Relaxed surfaces of Ba2PbMoO6 (Cmc21)

Miller indices refer to the conventional cell with roughly a = 10.0 Å, b = 13.6 Å, c = 6.1 Å. A slab's termination, or an adsorbate's site, needn't be the most stable one. Unless it was free, the lattice is the bulk crystal's, which may come from another functional.

A (010) slab (8 Ba, 4 Mo, 24 O and 4 Pb atoms), relaxed in r2SCAN:
40
Lattice="6.0961 0 0 0 9.8863 0 0 0 29.4045" pbc="T T F"
O 5.427 3.497 8.156
O 5.427 6.389 8.156
Mo 4.823 4.943 8.933
O 3.037 4.943 9.07
Ba 1.478 2.819 9.796
Ba 1.478 7.067 9.796
Pb 4.63 0 10.151
O 5.627 4.943 10.544
O 3.1 1.438 11.094
O 3.1 8.448 11.094
O 0.058 1.437 11.316
O 0.058 8.449 11.316
O 2.533 4.943 12.076
Pb 1.575 0 12.281
Ba 4.547 2.786 12.664
Ba 4.547 7.1 12.664
O 6.075 4.943 13.531
Mo 1.74 4.943 13.668
O 2.302 3.489 14.499
O 2.302 6.398 14.499
O 5.35 1.454 14.906
O 5.35 8.432 14.906
Mo 4.788 0 15.736
O 3.027 0 15.873
Ba 1.499 2.157 16.741
Ba 1.499 7.729 16.741
Pb 4.623 4.943 17.124
O 5.581 0 17.328
O 3.106 3.506 18.089
O 3.106 6.38 18.089
O 0.052 3.505 18.31
O 0.052 6.382 18.31
O 2.579 0 18.861
Pb 1.582 4.943 19.253
Ba 4.526 2.124 19.608
Ba 4.526 7.763 19.608
O 6.085 0 20.334
Mo 1.775 0 20.471
O 2.379 1.446 21.248
O 2.379 8.44 21.248

A (110) slab (8 Ba, 4 Mo, 24 O and 4 Pb atoms), relaxed in r2SCAN:
40
Lattice="6.0961 0 0 0 8.6031 0 0 0 30.9556" pbc="T T F"
O 2.704 3.287 7.994
O 1.991 6.22 8.015
Ba 1.646 0.323 8.328
O 0.048 4.152 8.573
Mo 1.74 4.604 8.698
O 3.147 0.632 10.147
O 0.087 0.742 10.148
Ba 4.521 2.78 10.086
O 2.235 4.607 10.416
Pb 4.636 7.604 10.778
Pb 1.562 0.783 11.968
O 5.305 3.866 12.426
O 3.096 7.668 12.524
O 0.051 7.793 12.596
Ba 1.525 5.724 12.729
Mo 4.817 3.769 14.12
O 3.07 4.018 14.275
Ba 4.566 8.207 14.497
O 5.301 2.223 14.826
O 5.754 5.017 14.959
O 2.706 6.508 15.997
O 2.253 0.7 16.13
Ba 1.518 3.319 16.458
O 0.022 7.508 16.681
Mo 1.769 7.757 16.835
Ba 4.573 5.802 18.227
O 3.099 3.732 18.36
O 0.048 3.857 18.432
O 2.257 7.66 18.53
Pb 4.61 2.14 18.988
Pb 1.588 3.922 20.178
O 5.283 6.919 20.54
O 3.135 2.18 20.808
O 0.099 2.291 20.809
Ba 1.473 0.143 20.87
Mo 4.788 6.922 22.258
O 3.096 7.374 22.382
Ba 4.694 2.599 22.628
O 5.039 5.305 22.941
O 5.752 8.239 22.962

A (221) slab (16 Ba, 8 Mo, 48 O and 8 Pb atoms), relaxed in r2SCAN with the first 34 atoms held:
80
Lattice="8.6031 0 0 2.9226 14.6328 0 0 0 29.3554" pbc="T T F"
Pb 10.652 10.511 12.271
Ba 8.729 14.123 12.264
Mo 7.737 7.014 12.407
Ba 8.246 2.977 12.522
Ba 3.28 6.559 12.636
O 2.24 3.737 12.728
O 5.031 4.189 12.812
Ba 5.719 10.046 12.895
Pb 3.796 13.729 12.935
Mo 3.789 2.942 13.031
O 9.285 7.044 13.257
O 7.719 0.665 13.355
O 6.494 7.297 13.641
O 3.806 11.508 13.554
O 7.612 13.441 14.642
O 3.914 2.419 14.714
O 7.507 10.549 14.946
O 7.84 3.252 14.97
O 4.019 6.655 15.301
O 3.686 14.001 15.31
Pb 7.729 0.958 15.642
Ba 5.806 4.569 15.634
Mo 7.737 12.094 15.778
Ba 8.246 8.056 15.893
Ba 3.28 11.638 16.007
O 2.24 8.816 16.099
O 5.031 9.268 16.182
Ba 2.797 0.492 16.266
Pb 0.874 4.176 16.306
Mo 3.789 8.021 16.402
O 9.285 12.123 16.628
O 7.719 5.745 16.726
O 0.884 1.954 16.925
O 6.494 12.376 17.012
O 7.694 3.327 8.025
O 7.624 0.409 8.167
O 7.554 11.371 8.27
O 3.655 3.769 8.74
O 1.95 7.447 8.703
Mo 7.817 1.916 9.048
Ba 8.73 9.055 8.994
O 5.257 13.08 9.006
Ba 2.587 12.627 9.179
Ba 3.294 1.475 9.325
Pb 2.154 5.302 9.394
Ba 5.753 4.765 9.485
Pb 3.702 8.576 9.536
Mo 6.864 12.469 9.459
O 7.906 13.898 9.627
O 0.761 1.897 9.946
O 10.647 10.271 9.856
O 6.529 2.164 10.271
O 3.946 6.289 10.296
O 6.843 11.687 11.046
O 7.601 8.37 11.273
O 7.509 5.484 11.547
O 10.761 12.778 11.574
O 3.662 8.931 11.828
O 3.994 1.578 11.907
O 4.753 3.723 17.932
O 3.906 7.475 18.075
O 7.736 8.448 18.206
O 4.592 0.824 18.355
O 3.813 11.587 18.56
O 9.362 4.389 18.688
O 4.744 14.353 18.786
Pb 7.768 6.056 19.024
Mo 4.799 2.411 19.132
Ba 5.921 9.881 19.134
Pb 9.531 9.232 19.233
Ba 0.451 2.017 19.375
Ba 8.522 13.048 19.422
Ba 2.781 5.493 19.54
Mo 4.025 12.986 19.648
O 9.57 7.102 19.899
O 8.03 10.802 19.899
O 6.357 2.377 19.952
O 3.431 2.774 20.201
O 11.043 13.573 20.23
O 5.147 12.428 20.857
